Relaxed surfaces of Se9Be8 (C2/c)

Miller indices refer to the conventional cell with roughly a = 5.2 Å, b = 5.2 Å, c = 45.1 Å, beta = 90.6°. A slab's termination, or an adsorbate's site, needn't be the most stable one. Unless it was free, the lattice is the bulk crystal's, which may come from another functional.

A (001) slab (32 Be and 36 Se atoms), relaxed in r2SCAN+rVV10:
68
Lattice="5.1835 0 0 0 5.1877 0 0 0 56.6459" pbc="T T F"
Se 3.069 2.965 6.86
Se 4.804 4.701 6.861
Be 3.936 1.238 8.149
Be 1.344 3.832 8.149
Se 2.573 0.007 9.44
Se 0.114 2.468 9.44
Be 3.934 3.83 10.66
Be 1.342 1.236 10.777
Se 2.655 2.55 11.996
Se 0.029 5.11 11.996
Be 3.934 1.236 13.276
Be 1.342 3.83 13.276
Se 0.05 2.528 14.555
Se 2.634 5.13 14.555
Be 1.343 1.236 15.839
Be 3.934 3.83 15.831
Se 2.639 2.534 17.114
Se 0.045 5.125 17.114
Be 3.935 1.236 18.393
Be 1.343 3.83 18.393
Se 0.047 2.533 19.673
Se 2.639 5.127 19.673
Be 1.344 1.237 20.952
Be 3.936 3.831 20.952
Se 2.641 2.533 22.231
Se 0.049 5.127 22.231
Be 3.937 1.237 23.509
Be 1.346 3.831 23.509
Se 0.049 2.534 24.791
Se 2.641 5.128 24.791
Be 1.331 1.256 26.107
Be 3.923 3.85 26.107
Se 2.985 2.194 27.254
Se 0.393 4.788 27.254
Se 4.777 0.394 29.35
Se 2.185 2.988 29.35
Be 1.248 1.332 30.497
Be 3.84 3.926 30.497
Se 2.53 0.054 31.813
Se 5.121 2.648 31.813
Be 3.825 1.351 33.095
Be 1.233 3.945 33.095
Se 5.122 0.055 34.373
Se 2.53 2.649 34.373
Be 1.235 1.351 35.652
Be 3.826 3.945 35.653
Se 2.531 0.056 36.931
Se 5.124 2.649 36.931
Be 3.827 1.352 38.211
Be 1.236 3.946 38.211
Se 5.123 0.055 39.49
Se 2.533 2.651 39.49
Be 1.236 1.352 40.765
Be 3.828 3.946 40.773
Se 2.529 0.06 42.049
Se 5.128 2.646 42.049
Be 3.828 1.352 43.328
Be 1.236 3.946 43.328
Se 5.107 0.039 44.608
Se 2.549 2.666 44.608
Be 1.237 1.352 45.827
Be 3.828 3.946 45.944
Se 2.465 0.12 47.164
Se 0.005 2.582 47.164
Be 3.826 1.35 48.455
Be 1.234 3.944 48.455
Se 2.958 3.075 49.743
Se 4.693 4.811 49.744

A (110) slab (48 Be and 54 Se atoms), relaxed in r2SCAN+rVV10 with the first 34 atoms held:
102
Lattice="3.6668 0 0 -0.142 44.8406 0 0 0 23.6977" pbc="T T F"
Se 1.772 25.932 10.617
Be -0.06 27.217 10.618
Se 1.777 31.061 10.628
Be -0.056 32.343 10.631
Se 1.777 36.188 10.644
Be -0.057 37.47 10.649
Be 3.614 2.192 10.7
Se 1.756 3.511 10.704
Be 3.585 7.359 10.72
Se 1.751 8.641 10.725
Be 3.584 12.486 10.738
Se 1.751 13.768 10.741
Se 1.772 41.318 10.665
Be -0.086 42.637 10.668
Be 3.588 17.612 10.751
Se 1.755 18.897 10.752
Se -0.06 23.458 11.954
Se 3.103 1.036 12.529
Be 1.755 4.791 12.543
Se 3.587 6.071 12.548
Be 1.774 24.607 12.47
Se -0.057 28.492 12.455
Be 1.778 29.773 12.457
Se -0.054 33.619 12.469
Be 1.779 34.901 12.473
Se -0.057 38.746 12.487
Be 1.776 40.026 12.493
Se 0.428 43.782 12.506
Be 1.752 9.917 12.563
Se 3.585 11.198 12.567
Be 1.753 15.044 12.578
Se 3.587 16.326 12.581
Be 1.756 20.21 12.565
Se 3.591 21.36 13.081
Se 1.769 26.002 6.805
Se 1.773 31.018 6.864
Se 1.764 36.142 6.88
Se 1.672 41.271 6.922
Se 1.843 3.591 6.96
Se 1.762 8.714 6.961
Se 1.754 13.843 6.983
Se 1.755 19.003 6.971
Be -0.064 26.956 7.385
Be -0.06 32.013 7.397
Be -0.07 37.133 7.417
Be 0.031 2.585 7.492
Be 3.595 7.721 7.49
Be 3.587 12.847 7.511
Be 3.588 18.019 7.518
Be 3.484 42.274 7.46
Se -0.067 23.422 8.05
Be 1.768 24.619 8.613
Be 1.774 29.817 8.749
Be 1.777 4.8 8.849
Be 1.755 9.915 8.85
Be 1.756 20.225 8.819
Se -0.06 28.553 8.825
Se -0.061 33.652 8.813
Be 1.772 34.928 8.761
Se -0.081 38.775 8.83
Be 1.746 40.045 8.799
Se 0.47 43.81 8.839
Se 3.052 1.037 8.863
Se 3.605 6.068 8.891
Se 3.588 11.19 8.91
Be 1.753 15.057 8.86
Se 3.587 16.338 8.915
Se 3.59 21.394 9.325
Se 1.787 3.461 14.347
Se 1.774 25.857 14.293
Be -0.059 27.171 14.328
Se 1.776 31.064 14.288
Be -0.057 32.344 14.349
Se 1.773 36.198 14.298
Se 1.749 41.34 14.307
Be -0.104 42.679 14.331
Be 3.641 2.122 14.361
Be 3.594 7.327 14.438
Se 1.759 8.606 14.38
Se 1.755 13.737 14.399
Se 1.759 18.867 14.414
Be -0.062 37.476 14.367
Be 3.588 12.457 14.454
Be 3.591 17.571 14.463
Be 1.775 5.108 15.75
Be 1.776 29.393 15.671
Be 1.775 34.548 15.702
Be 1.759 39.683 15.698
Be 1.757 10.247 15.794
Be 1.756 15.378 15.812
Be 1.771 24.318 15.848
Be 1.763 20.296 16.076
Se -0.058 28.388 16.197
Se -0.059 33.548 16.229
Se -0.073 38.686 16.238
Se 0.031 1.111 16.305
Se 3.607 6.1 16.299
Se 3.59 11.243 16.327
Se 3.59 16.377 16.347
Se 3.505 43.667 16.286
Se -0.062 23.693 16.771
Se 3.597 20.913 17.038
